Relaxed structures from a DFT study of C at the coincidence interface of Ir(111) with β-Si3N4(0001)

They can include metastable forms and reference structures, such as a clean host or a free molecule. Learned potentials proposed many of the starting structures, and made any amorphous part.

A periodic cell (CIr125N96Si72), relaxed in r2SCAN with the first 67 atoms held:
294
Lattice="13.5935 0 0 -6.7967 11.7723 0 -0.6622 -0.2067 22.9038" pbc="T T T"
Ir -0.175 1.789 1.442
Ir 5.171 1.795 1.435
Ir 10.735 1.868 1.389
Ir 0.954 4.197 1.37
Ir -2.969 6.338 1.383
Ir -3.002 11.196 1.44
Ir -0.253 11.193 1.434
Ir 9.219 4.051 1.47
Ir 7.773 6.46 1.53
Ir -0.32 6.565 1.455
Ir 2.485 6.605 1.521
Ir 5.256 11.116 1.526
Ir -1.621 4.132 1.635
Ir 3.691 4.161 1.587
Ir 6.486 4.155 1.584
Ir -4.312 8.729 1.578
Ir 1.13 8.877 1.57
Ir 3.842 8.855 1.643
Ir -5.702 11.151 1.582
Ir 2.544 11.29 1.57
Ir 2.469 1.737 1.694
Ir 7.839 1.787 1.68
Ir 5.148 6.513 1.658
Ir 6.515 8.815 1.656
Ir -1.596 8.893 1.679
Si 2.797 -0.15 20.997
N 4.523 0.003 20.964
N 11.264 1.145 21
N 2.027 1.412 20.97
N 6.979 1.462 20.963
Si 5.244 1.575 20.997
N 0.154 5.288 21.009
N 8.917 5.367 21.014
N -2.249 8.92 20.965
N 1.953 9.21 21.017
N 6.962 9.413 21.047
Si -1.275 10.36 20.984
Si -1.239 2.528 21.108
Si 9.57 3.732 21.108
N 4.636 4.958 21.062
Si -1.589 5.54 21.111
Si 5.614 6.447 21.135
Si 2.742 7.613 21.112
Si 5.185 9.518 21.121
N -2.284 3.933 21.216
N 4.514 7.858 21.194
N 8.872 -0.081 22.366
Si 10.645 0.282 22.378
Si 7.887 1.444 22.43
Si 1.595 2.211 22.436
N 4.719 2.359 22.413
N 2.426 3.825 22.381
Si 4.23 4.003 22.446
Si 1.222 5.179 22.379
Si 8.481 6.345 22.387
N 6.786 6.453 22.375
N 2.162 6.594 22.355
N -4.546 8.063 22.375
Si -2.733 8.147 22.429
Si -5.604 9.538 22.435
Si 1.342 10.043 22.408
N -0.333 10.408 22.403
N 4.593 10.528 22.363
N -4.419 10.777 22.409
N -0.151 2.511 22.5
N 9.013 2.805 22.5
N -2.12 6.487 22.5
Ir 11.982 1.031 3.64
Ir 1.073 5.693 3.628
Ir 9.281 5.686 3.647
Ir 3.864 0.972 3.74
Ir 6.5 0.973 3.743
Ir 5.151 3.343 3.743
Ir -4.324 10.394 3.74
Ir 1.109 10.443 3.738
Ir -1.62 10.466 3.739
Ir 1.077 0.993 3.796
Ir 9.282 1.034 3.802
Ir -0.258 3.344 3.788
Ir 2.431 3.342 3.826
Ir 7.907 3.367 3.785
Ir 10.623 3.364 3.809
Ir -1.612 5.697 3.789
Ir 3.777 5.71 3.783
Ir 6.531 5.684 3.781
Ir -2.963 8.033 3.807
Ir -0.249 8.045 3.77
Ir 7.914 8.026 3.77
Ir 2.435 8.073 3.775
Ir 5.175 8.066 3.811
Ir 6.556 10.426 3.805
Ir 3.842 10.453 3.758
Ir 7.907 0.221 5.929
Ir -4.354 7.267 5.945
Ir -0.258 9.632 5.948
Ir -0.273 0.196 5.993
Ir 2.442 0.211 5.972
Ir 5.174 0.217 5.99
Ir 10.638 0.202 5.974
Ir -1.617 2.548 5.987
Ir 1.083 2.557 6.008
Ir 3.819 2.555 5.971
Ir 6.55 2.566 5.973
Ir 9.268 2.584 5.999
Ir -2.984 4.937 5.988
Ir -0.24 4.917 5.971
Ir 2.455 4.932 5.966
Ir 5.158 4.904 5.961
Ir 7.889 4.94 5.985
Ir -1.609 7.255 5.966
Ir 1.129 7.275 5.978
Ir 3.813 7.283 5.997
Ir 6.533 7.267 6.004
Ir -5.685 9.625 5.976
Ir -2.983 9.623 5.956
Ir 2.465 9.642 5.966
Ir 5.189 9.63 6.015
Ir -0.256 6.487 8.144
Ir -1.612 8.824 8.122
Ir 1.105 8.846 8.141
Ir -2.972 11.178 8.13
Ir -0.185 11.249 8.144
Ir 2.485 11.207 8.144
Ir 2.48 1.751 8.223
Ir 5.199 1.783 8.178
Ir 7.92 1.792 8.181
Ir 10.655 1.783 8.209
Ir -1.604 4.148 8.152
Ir 1.104 4.128 8.172
Ir 3.816 4.133 8.166
Ir 6.546 4.125 8.184
Ir 9.267 4.157 8.197
Ir -2.994 6.529 8.214
Ir 5.177 6.46 8.178
Ir 7.918 6.519 8.232
Ir -4.329 8.824 8.226
Ir 3.808 8.84 8.181
Ir 6.53 8.847 8.214
Ir -5.703 11.218 8.22
Ir -0.256 1.762 8.255
Ir 2.462 6.499 8.286
Ir 5.182 11.174 8.316
Ir -1.483 10.414 10.179
Ir 9.297 0.993 10.324
Ir 2.498 3.324 10.318
Ir 5.11 8.004 10.329
Ir -0.27 8.055 10.292
Ir -4.335 10.455 10.347
Ir 3.926 0.911 10.396
Ir 6.714 0.979 10.445
Ir 5.216 3.286 10.415
Ir 7.945 3.356 10.431
Ir 10.66 3.384 10.35
Ir 1.172 5.716 10.424
Ir 6.562 5.689 10.394
Ir -1.695 5.825 10.439
Ir 9.206 5.795 10.433
Ir 7.859 8.103 10.445
Ir 1.17 10.392 10.357
Ir 11.922 0.945 10.475
Ir 1.169 1.071 10.484
Ir -0.253 3.279 10.526
Ir 3.839 5.564 10.466
Ir 6.59 10.41 10.493
Ir 2.356 8.03 10.634
Ir -2.918 8.214 10.598
Ir 3.807 10.365 10.668
C -0.318 4.965 11.615
N 2.172 9.665 11.969
Si 5.163 1.824 12.416
Si 9.12 3.631 12.436
N 6.981 9.36 12.382
Si -1.447 10.407 12.447
N 4.297 0.207 12.491
N 11.566 1.06 12.513
N 1.66 1.236 12.5
N 6.775 1.275 12.526
Si -1.283 2.588 12.523
N 10.94 3.725 12.484
Si -2.668 5.523 12.51
N 0.333 5.557 12.533
Si 5.791 6.303 12.458
Si 3.244 6.905 12.5
N 4.794 7.82 12.475
N -2.357 8.932 12.514
Si 5.228 9.531 12.453
Si -4.229 11.557 12.451
N 4.262 5.397 12.648
N 9.135 5.421 12.612
Si 1.536 10.21 13.648
N 9.053 0.038 13.706
Si 10.838 0.203 13.789
Si 7.89 1.366 13.814
Si 1.422 2.297 13.812
N 2.207 3.898 13.789
N -4.598 7.888 13.836
Si -5.618 9.314 13.814
N -0.256 10.326 13.757
N 4.714 2.631 13.887
N -0.285 2.673 13.943
N 8.791 2.871 13.936
Si 3.924 4.178 13.886
Si 1.225 5.34 13.944
N 6.636 6.3 13.947
Si 8.371 6.28 13.931
N -2.212 6.416 13.919
N 2.27 6.749 13.923
Si -2.849 8.075 13.879
N 4.725 10.35 13.897
N -4.587 10.695 13.912
N 1.998 9.31 15.149
N 4.492 0.016 15.216
Si -1.238 10.345 15.245
N 11.3 1.055 15.277
N 1.963 1.448 15.271
N 6.949 1.392 15.303
Si 5.205 1.651 15.277
Si -1.292 2.518 15.335
Si 9.466 3.734 15.319
N -2.358 3.932 15.277
N 4.484 4.998 15.337
N 0.168 5.408 15.321
Si -1.612 5.55 15.303
Si 5.554 6.403 15.338
Si 2.742 7.699 15.281
N 4.515 7.85 15.262
N -2.275 8.901 15.305
N 6.985 9.293 15.281
Si 5.232 9.476 15.31
Si -4.08 11.606 15.287
N 8.811 5.372 15.353
Si 1.523 10.157 16.643
N 9.034 0.004 16.679
Si 10.798 0.192 16.708
Si 7.973 1.426 16.711
Si 1.497 2.325 16.711
N 4.727 2.511 16.727
N 2.222 3.955 16.725
Si 1.182 5.399 16.747
N 2.212 6.852 16.728
N -4.559 7.859 16.737
Si -2.791 8.04 16.731
Si -5.608 9.294 16.721
N -0.243 10.317 16.678
N 4.734 10.344 16.741
N -4.582 10.745 16.722
N -0.274 2.5 16.757
N 8.998 2.881 16.761
Si 3.992 4.128 16.758
Si 8.312 6.24 16.767
N -2.062 6.42 16.756
N 6.543 6.407 16.772
N 4.506 0.006 18.116
N 1.994 1.451 18.143
N 2.007 9.294 18.111
Si -1.239 10.343 18.125
Si -4.06 11.598 18.147
N 11.312 1.046 18.151
N 6.996 1.453 18.153
Si 5.224 1.629 18.15
Si -1.256 2.495 18.2
Si 9.53 3.744 18.197
N -2.298 3.931 18.212
N 4.518 4.982 18.193
N 0.194 5.4 18.177
N 8.795 5.359 18.187
Si -1.575 5.554 18.197
Si 5.549 6.431 18.213
Si 2.74 7.678 18.177
N 4.504 7.861 18.201
N -2.27 8.891 18.153
N 6.99 9.315 18.167
Si 5.22 9.483 18.19
N 9.047 0 19.614
Si 10.811 0.195 19.589
Si 8.008 1.446 19.576
Si 1.515 2.32 19.584
N -0.257 2.484 19.636
N 4.739 2.497 19.585
N 9.036 2.895 19.639
N 2.249 3.945 19.643
Si 4.03 4.12 19.629
Si 1.198 5.379 19.602
Si 8.315 6.232 19.614
N -2.054 6.414 19.64
N 6.556 6.432 19.635
N 2.245 6.808 19.608
N -4.563 7.86 19.639
Si -2.789 8.033 19.584
Si -5.609 9.314 19.608
Si 1.519 10.143 19.569
N -0.239 10.332 19.556
N 4.724 10.347 19.62
N -4.559 10.739 19.579

A periodic cell (CIr124N96Si72), relaxed in r2SCAN with the first 67 atoms held:
293
Lattice="13.5935 0 0 -6.7967 11.7723 0 -0.6622 -0.2067 22.9038" pbc="T T T"
Ir -0.175 1.789 1.442
Ir 5.171 1.795 1.435
Ir 10.735 1.868 1.389
Ir 0.954 4.197 1.37
Ir -2.969 6.338 1.383
Ir -3.002 11.196 1.44
Ir -0.253 11.193 1.434
Ir 9.219 4.051 1.47
Ir 7.773 6.46 1.53
Ir -0.32 6.565 1.455
Ir 2.485 6.605 1.521
Ir 5.256 11.116 1.526
Ir -1.621 4.132 1.635
Ir 3.691 4.161 1.587
Ir 6.486 4.155 1.584
Ir -4.312 8.729 1.578
Ir 1.13 8.877 1.57
Ir 3.842 8.855 1.643
Ir -5.702 11.151 1.582
Ir 2.544 11.29 1.57
Ir 2.469 1.737 1.694
Ir 7.839 1.787 1.68
Ir 5.148 6.513 1.658
Ir 6.515 8.815 1.656
Ir -1.596 8.893 1.679
Si 2.797 -0.15 20.997
N 4.523 0.003 20.964
N 11.264 1.145 21
N 2.027 1.412 20.97
N 6.979 1.462 20.963
Si 5.244 1.575 20.997
N 0.154 5.288 21.009
N 8.917 5.367 21.014
N -2.249 8.92 20.965
N 1.953 9.21 21.017
N 6.962 9.413 21.047
Si -1.275 10.36 20.984
Si -1.239 2.528 21.108
Si 9.57 3.732 21.108
N 4.636 4.958 21.062
Si -1.589 5.54 21.111
Si 5.614 6.447 21.135
Si 2.742 7.613 21.112
Si 5.185 9.518 21.121
N -2.284 3.933 21.216
N 4.514 7.858 21.194
N 8.872 -0.081 22.366
Si 10.645 0.282 22.378
Si 7.887 1.444 22.43
Si 1.595 2.211 22.436
N 4.719 2.359 22.413
N 2.426 3.825 22.381
Si 4.23 4.003 22.446
Si 1.222 5.179 22.379
Si 8.481 6.345 22.387
N 6.786 6.453 22.375
N 2.162 6.594 22.355
N -4.546 8.063 22.375
Si -2.733 8.147 22.429
Si -5.604 9.538 22.435
Si 1.342 10.043 22.408
N -0.333 10.408 22.403
N 4.593 10.528 22.363
N -4.419 10.777 22.409
N -0.151 2.511 22.5
N 9.013 2.805 22.5
N -2.12 6.487 22.5
Ir 11.982 1.021 3.638
Ir 1.071 5.692 3.631
Ir 9.274 5.682 3.643
Ir 3.862 0.969 3.742
Ir 6.498 0.97 3.745
Ir 5.146 3.344 3.749
Ir -4.329 10.39 3.745
Ir 1.101 10.44 3.745
Ir -1.625 10.466 3.741
Ir 1.079 0.985 3.806
Ir 9.272 1.027 3.814
Ir -0.261 3.342 3.789
Ir 2.427 3.34 3.828
Ir 7.899 3.365 3.781
Ir 10.621 3.362 3.81
Ir -1.615 5.701 3.785
Ir 3.773 5.708 3.783
Ir 6.526 5.684 3.788
Ir -2.97 8.032 3.81
Ir -0.252 8.048 3.772
Ir 7.905 8.025 3.763
Ir 2.435 8.074 3.768
Ir 5.167 8.06 3.824
Ir 6.556 10.416 3.811
Ir 3.836 10.45 3.767
Ir 7.894 0.22 5.948
Ir -0.275 0.195 6.022
Ir 2.444 0.198 5.989
Ir 5.163 0.208 6.002
Ir 10.63 0.196 5.987
Ir -1.627 2.532 5.969
Ir 1.08 2.549 6.005
Ir 3.809 2.554 5.978
Ir 6.543 2.563 5.971
Ir 9.264 2.584 5.993
Ir -2.992 4.931 5.975
Ir -0.242 4.904 5.96
Ir 2.446 4.93 5.964
Ir 5.148 4.9 5.97
Ir 7.886 4.934 5.982
Ir -4.364 7.266 5.95
Ir -1.613 7.259 5.963
Ir 1.119 7.274 5.976
Ir 3.795 7.277 6.011
Ir 6.526 7.262 6.016
Ir -5.695 9.62 5.98
Ir -2.99 9.619 5.967
Ir -0.263 9.633 5.958
Ir 2.458 9.635 5.96
Ir 5.18 9.627 6.024
Ir -1.604 4.124 8.145
Ir -0.27 6.478 8.137
Ir -1.638 8.814 8.139
Ir 1.08 8.837 8.147
Ir 2.464 1.753 8.219
Ir 5.192 1.782 8.165
Ir 7.914 1.784 8.163
Ir 10.639 1.784 8.21
Ir 1.094 4.138 8.195
Ir 3.798 4.135 8.187
Ir 6.535 4.132 8.182
Ir 9.261 4.149 8.206
Ir -3.042 6.513 8.173
Ir 5.146 6.461 8.184
Ir -4.339 8.807 8.23
Ir 3.782 8.832 8.19
Ir 6.512 8.837 8.224
Ir -2.973 11.142 8.168
Ir -5.716 11.206 8.232
Ir -0.219 11.201 8.174
Ir 2.461 11.192 8.155
Ir -0.277 1.746 8.251
Ir 2.405 6.485 8.343
Ir 7.908 6.518 8.263
Ir 5.163 11.156 8.328
Ir -1.695 5.782 10.205
Ir 3.89 0.931 10.337
Ir 9.283 0.995 10.318
Ir 2.447 3.332 10.329
Ir -0.34 7.99 10.345
Ir 5.054 7.994 10.339
Ir -1.536 10.425 10.329
Ir 6.697 1.03 10.403
Ir -0.236 3.253 10.414
Ir 5.2 3.3 10.422
Ir 7.943 3.359 10.414
Ir 10.678 3.4 10.406
Ir 6.522 5.689 10.388
Ir 7.812 8.088 10.431
Ir -4.327 10.438 10.351
Ir 1.167 10.391 10.375
Ir 11.889 0.932 10.475
Ir 1.162 1.034 10.492
Ir 3.792 5.558 10.479
Ir 9.216 5.787 10.471
Ir 6.586 10.411 10.502
Ir 0.941 5.632 10.564
Ir 2.304 7.998 10.654
Ir 3.788 10.355 10.668
C -1.657 8.826 11.519
N 2.193 9.653 11.983
Si 5.148 2.079 12.41
Si 9.345 3.768 12.424
N 7.009 9.326 12.366
Si 5.25 9.535 12.442
Si -0.886 11.34 12.418
Si -4.154 11.589 12.435
N 4.311 0.454 12.457
N 11.596 1.09 12.504
N 1.681 1.239 12.498
Si -1.178 2.585 12.494
N -2.421 3.857 12.499
N 0.127 5.418 12.516
N 8.99 5.436 12.507
Si -1.601 5.514 12.475
Si 5.777 6.327 12.47
Si 3.217 6.922 12.507
N 4.773 7.84 12.475
N -2.345 8.743 12.519
N 6.703 1.184 12.601
N 4.244 5.432 12.657
N 9.095 0.062 13.687
Si 1.603 10.217 13.662
Si 10.883 0.226 13.779
Si 7.977 1.414 13.829
Si 1.459 2.308 13.812
N 2.197 3.928 13.775
N -4.576 7.873 13.829
Si -5.571 9.316 13.797
N -0.182 10.427 13.752
N 4.772 2.753 13.937
N 8.908 2.889 13.863
Si 3.895 4.255 13.922
Si 1.139 5.348 13.865
Si 8.375 6.253 13.863
N -2.106 6.378 13.919
N 2.225 6.76 13.909
Si -2.841 7.956 13.91
N 4.757 10.369 13.882
N -4.51 10.694 13.884
N -0.241 2.631 13.952
N 6.628 6.331 13.952
N 4.54 0.049 15.181
N 2.017 9.317 15.151
Si -1.222 10.347 15.197
N 11.325 1.055 15.276
N 2.013 1.459 15.268
N 7.002 1.458 15.289
Si 5.245 1.699 15.28
Si -1.26 2.51 15.332
Si 9.507 3.749 15.3
N -2.323 3.92 15.302
N 0.18 5.392 15.329
N 8.828 5.374 15.319
Si -1.585 5.532 15.339
Si 5.562 6.436 15.341
Si 2.741 7.692 15.272
N 4.517 7.872 15.252
N -2.251 8.888 15.273
N 7.014 9.317 15.261
Si 5.254 9.49 15.297
Si -4.036 11.617 15.273
N 4.463 5.058 15.368
Si 1.528 10.165 16.641
N 9.047 0.011 16.671
Si 10.814 0.196 16.704
Si 8.002 1.446 16.715
Si 1.522 2.326 16.71
N 4.756 2.533 16.732
N 9.024 2.893 16.747
N 2.241 3.954 16.73
Si 1.198 5.396 16.735
Si 8.329 6.244 16.741
N 2.217 6.858 16.725
N -4.54 7.867 16.723
Si -2.772 8.049 16.726
Si -5.586 9.304 16.708
N -0.24 10.319 16.654
N 4.752 10.351 16.733
N -4.548 10.752 16.707
N -0.249 2.489 16.759
Si 4.003 4.148 16.769
N -2.058 6.422 16.765
N 6.558 6.423 16.771
N 4.521 0.015 18.106
N 11.321 1.049 18.149
N 2.01 1.452 18.145
N 7.011 1.461 18.147
N -2.259 8.899 18.148
N 2.011 9.3 18.109
Si -1.227 10.349 18.112
Si -4.045 11.603 18.143
Si 5.239 1.638 18.15
Si -1.241 2.496 18.197
Si 9.545 3.752 18.19
N -2.283 3.934 18.217
N 4.53 4.991 18.204
N 0.206 5.401 18.173
N 8.805 5.365 18.174
Si -1.562 5.556 18.203
Si 5.562 6.439 18.213
Si 2.747 7.682 18.173
N 4.513 7.867 18.196
N 7.005 9.325 18.155
Si 5.233 9.488 18.183
N 9.052 0.003 19.613
Si 10.817 0.197 19.586
Si 8.015 1.449 19.577
Si 1.521 2.321 19.583
N -0.251 2.483 19.638
N 4.746 2.499 19.585
N 9.041 2.9 19.633
N 2.254 3.946 19.645
Si 4.035 4.122 19.631
Si 1.202 5.382 19.6
Si 8.322 6.234 19.606
N -2.048 6.418 19.642
N 6.564 6.437 19.637
N 2.249 6.811 19.606
N -4.557 7.863 19.633
Si -2.784 8.036 19.58
Si -5.604 9.316 19.604
Si 1.522 10.145 19.568
N -0.237 10.336 19.551
N 4.731 10.348 19.615
N -4.551 10.741 19.574

A periodic cell (Ir125N96Si72), relaxed in r2SCAN with the first 67 atoms held:
293
Lattice="13.5935 0 0 -6.7967 11.7723 0 -0.6622 -0.2067 22.9038" pbc="T T T"
Ir -0.175 1.789 1.442
Ir 5.171 1.795 1.435
Ir 10.735 1.868 1.389
Ir 0.954 4.197 1.37
Ir -2.969 6.338 1.383
Ir -3.002 11.196 1.44
Ir -0.253 11.193 1.434
Ir 9.219 4.051 1.47
Ir 7.773 6.46 1.53
Ir -0.32 6.565 1.455
Ir 2.485 6.605 1.521
Ir 5.256 11.116 1.526
Ir -1.621 4.132 1.635
Ir 3.691 4.161 1.587
Ir 6.486 4.155 1.584
Ir -4.312 8.729 1.578
Ir 1.13 8.877 1.57
Ir 3.842 8.855 1.643
Ir -5.702 11.151 1.582
Ir 2.544 11.29 1.57
Ir 2.469 1.737 1.694
Ir 7.839 1.787 1.68
Ir 5.148 6.513 1.658
Ir 6.515 8.815 1.656
Ir -1.596 8.893 1.679
Si 2.797 -0.15 20.997
N 4.523 0.003 20.964
N 11.264 1.145 21
N 2.027 1.412 20.97
N 6.979 1.462 20.963
Si 5.244 1.575 20.997
N 0.154 5.288 21.009
N 8.917 5.367 21.014
N -2.249 8.92 20.965
N 1.953 9.21 21.017
N 6.962 9.413 21.047
Si -1.275 10.36 20.984
Si -1.239 2.528 21.108
Si 9.57 3.732 21.108
N 4.636 4.958 21.062
Si -1.589 5.54 21.111
Si 5.614 6.447 21.135
Si 2.742 7.613 21.112
Si 5.185 9.518 21.121
N -2.284 3.933 21.216
N 4.514 7.858 21.194
N 8.872 -0.081 22.366
Si 10.645 0.282 22.378
Si 7.887 1.444 22.43
Si 1.595 2.211 22.436
N 4.719 2.359 22.413
N 2.426 3.825 22.381
Si 4.23 4.003 22.446
Si 1.222 5.179 22.379
Si 8.481 6.345 22.387
N 6.786 6.453 22.375
N 2.162 6.594 22.355
N -4.546 8.063 22.375
Si -2.733 8.147 22.429
Si -5.604 9.538 22.435
Si 1.342 10.043 22.408
N -0.333 10.408 22.403
N 4.593 10.528 22.363
N -4.419 10.777 22.409
N -0.151 2.511 22.5
N 9.013 2.805 22.5
N -2.12 6.487 22.5
Ir 11.975 1.012 3.642
Ir 1.066 5.687 3.637
Ir 9.268 5.679 3.648
Ir 1.091 10.43 3.746
Ir 1.082 0.975 3.814
Ir 3.853 0.961 3.751
Ir 6.491 0.96 3.752
Ir 9.252 1.011 3.829
Ir -0.269 3.333 3.792
Ir 2.422 3.334 3.832
Ir 5.139 3.335 3.75
Ir 10.609 3.344 3.799
Ir 7.891 3.357 3.787
Ir -1.621 5.692 3.801
Ir 3.766 5.703 3.785
Ir 6.519 5.677 3.788
Ir -2.973 8.024 3.812
Ir -0.259 8.043 3.787
Ir 7.898 8.02 3.768
Ir 2.423 8.068 3.777
Ir 5.159 8.055 3.825
Ir -4.335 10.382 3.752
Ir 3.827 10.442 3.772
Ir 6.54 10.415 3.8
Ir -1.631 10.454 3.759
Ir -4.376 7.25 5.948
Ir -0.292 0.187 6.012
Ir 2.437 0.188 6.012
Ir 5.157 0.193 6.023
Ir 7.869 0.194 5.972
Ir 10.609 0.183 5.999
Ir -1.642 2.521 5.969
Ir 1.069 2.542 6.006
Ir 3.8 2.541 5.987
Ir 6.529 2.546 5.977
Ir 9.246 2.569 6.001
Ir -3.006 4.909 5.969
Ir -0.253 4.896 5.975
Ir 2.437 4.92 5.969
Ir 5.138 4.888 5.974
Ir 7.873 4.922 5.983
Ir -1.623 7.241 5.98
Ir 1.106 7.263 6.002
Ir 3.781 7.269 6.01
Ir 6.509 7.252 6.011
Ir -5.714 9.614 5.97
Ir -3.004 9.608 5.978
Ir -0.282 9.617 5.997
Ir 2.433 9.624 5.979
Ir 5.163 9.617 6.027
Ir -1.629 4.114 8.14
Ir -0.292 1.733 8.24
Ir 2.445 1.74 8.23
Ir 5.178 1.758 8.18
Ir 7.887 1.758 8.178
Ir 10.619 1.768 8.215
Ir 1.083 4.127 8.199
Ir 3.787 4.12 8.197
Ir 6.518 4.115 8.183
Ir 9.235 4.124 8.213
Ir 5.132 6.448 8.188
Ir -3.073 6.482 8.172
Ir -0.259 6.476 8.179
Ir 7.875 6.496 8.246
Ir -4.382 8.812 8.207
Ir -1.654 8.803 8.155
Ir 1.049 8.804 8.208
Ir 3.764 8.815 8.196
Ir 6.492 8.827 8.219
Ir -5.739 11.189 8.236
Ir -2.986 11.151 8.184
Ir 2.43 11.172 8.173
Ir 5.138 11.145 8.327
Ir -0.295 11.152 8.274
Ir 2.399 6.47 8.361
Ir -1.692 5.733 10.217
Ir 3.889 0.918 10.348
Ir 9.26 0.972 10.329
Ir 2.44 3.312 10.343
Ir 5.058 7.982 10.335
Ir 6.659 0.975 10.432
Ir -0.257 3.24 10.396
Ir 5.198 3.291 10.427
Ir 7.911 3.317 10.421
Ir 10.655 3.373 10.421
Ir 6.515 5.672 10.387
Ir -3.055 8.04 10.426
Ir -0.381 7.992 10.434
Ir -4.344 10.431 10.384
Ir 1.138 10.36 10.408
Ir 11.877 0.917 10.471
Ir 1.138 1.027 10.487
Ir 3.79 5.551 10.494
Ir 9.182 5.758 10.482
Ir 7.813 8.083 10.465
Ir 6.556 10.4 10.503
Ir 0.959 5.596 10.565
Ir -1.605 10.245 10.604
Ir 2.285 7.976 10.685
Ir 3.762 10.337 10.674
N -1.995 8.613 12.021
N 2.199 9.639 12.005
Si 5.176 2.112 12.425
Si 9.362 3.758 12.427
N 7.035 9.336 12.359
Si 5.27 9.547 12.441
Si -4.137 11.631 12.428
N 4.318 0.514 12.477
N 11.63 1.082 12.503
N 1.68 1.267 12.489
Si -1.149 2.574 12.491
N -2.396 3.84 12.506
N 0.188 5.401 12.515
N 9.01 5.419 12.512
Si -1.531 5.467 12.465
Si 5.825 6.345 12.477
Si 3.258 6.932 12.517
N 4.807 7.851 12.472
Si -0.876 11.377 12.476
N 6.72 1.208 12.63
N 4.289 5.447 12.672
N 9.124 0.074 13.689
N -4.445 7.929 13.708
Si -2.667 8.049 13.654
Si 1.635 10.227 13.671
Si 10.909 0.238 13.783
Si 8.006 1.425 13.842
Si 1.485 2.33 13.813
N 2.239 3.942 13.786
Si 8.461 6.306 13.844
N -2.036 6.422 13.839
Si -5.507 9.334 13.768
N -0.139 10.457 13.772
N 8.935 2.897 13.873
Si 3.934 4.278 13.935
Si 1.186 5.362 13.869
N 2.267 6.772 13.918
N 4.785 10.382 13.88
N -4.461 10.723 13.871
N -0.214 2.648 13.95
N 4.818 2.785 13.954
N 6.697 6.391 13.953
N -2.181 8.915 15.147
N 4.577 0.076 15.183
N 2.049 9.33 15.16
N 7.063 9.326 15.233
Si -1.178 10.378 15.196
Si 2.798 -0.131 15.268
N 11.351 1.078 15.275
N 2.04 1.477 15.266
N 7.032 1.474 15.299
Si 5.279 1.725 15.289
Si -1.236 2.54 15.328
Si 9.537 3.777 15.295
N -2.293 3.958 15.277
N 0.209 5.415 15.318
N 8.879 5.414 15.308
Si -1.554 5.577 15.296
Si 5.611 6.461 15.339
Si 2.779 7.707 15.279
N 4.557 7.889 15.252
Si 5.297 9.505 15.287
N 4.506 5.084 15.375
Si -2.742 8.076 16.633
Si 1.554 10.179 16.647
N 9.075 0.026 16.674
Si 10.842 0.211 16.7
Si 8.031 1.464 16.72
Si 1.544 2.344 16.709
N 4.779 2.552 16.737
N 9.048 2.918 16.741
N 2.266 3.972 16.727
Si 1.22 5.414 16.731
Si 8.363 6.269 16.732
N -2.027 6.454 16.724
N 2.245 6.871 16.727
N -4.508 7.893 16.674
Si -5.556 9.323 16.691
N -0.214 10.336 16.659
N 4.789 10.367 16.723
N -4.517 10.769 16.696
N -0.229 2.511 16.758
Si 4.029 4.169 16.77
N 6.592 6.441 16.776
Si 2.769 -0.157 18.141
N 4.538 0.028 18.106
N 2.022 1.463 18.143
N 7.029 1.474 18.147
N -2.247 8.909 18.099
N 2.03 9.31 18.113
N 7.027 9.335 18.139
Si -1.214 10.358 18.105
N 11.338 1.062 18.15
Si 5.256 1.65 18.152
Si -1.227 2.512 18.194
Si 9.562 3.77 18.188
N -2.267 3.953 18.203
N 4.547 5.004 18.209
N 0.219 5.417 18.163
N 8.828 5.386 18.168
Si -1.548 5.58 18.179
Si 5.583 6.45 18.212
Si 2.766 7.692 18.177
N 4.532 7.878 18.194
Si 5.254 9.499 18.176
N 9.06 0.009 19.615
Si 10.826 0.202 19.582
Si 8.023 1.456 19.58
Si 1.527 2.327 19.584
N -0.245 2.491 19.64
N 4.753 2.505 19.586
N 9.05 2.909 19.628
N 2.26 3.952 19.642
Si 4.042 4.128 19.629
Si 1.206 5.388 19.598
Si 8.334 6.243 19.605
N -2.037 6.429 19.627
N 6.574 6.443 19.641
N 2.257 6.816 19.605
N -4.548 7.873 19.618
Si -2.772 8.048 19.552
Si -5.597 9.323 19.599
Si 1.528 10.15 19.571
N -0.233 10.336 19.552
N 4.743 10.354 19.61
N -4.543 10.748 19.569
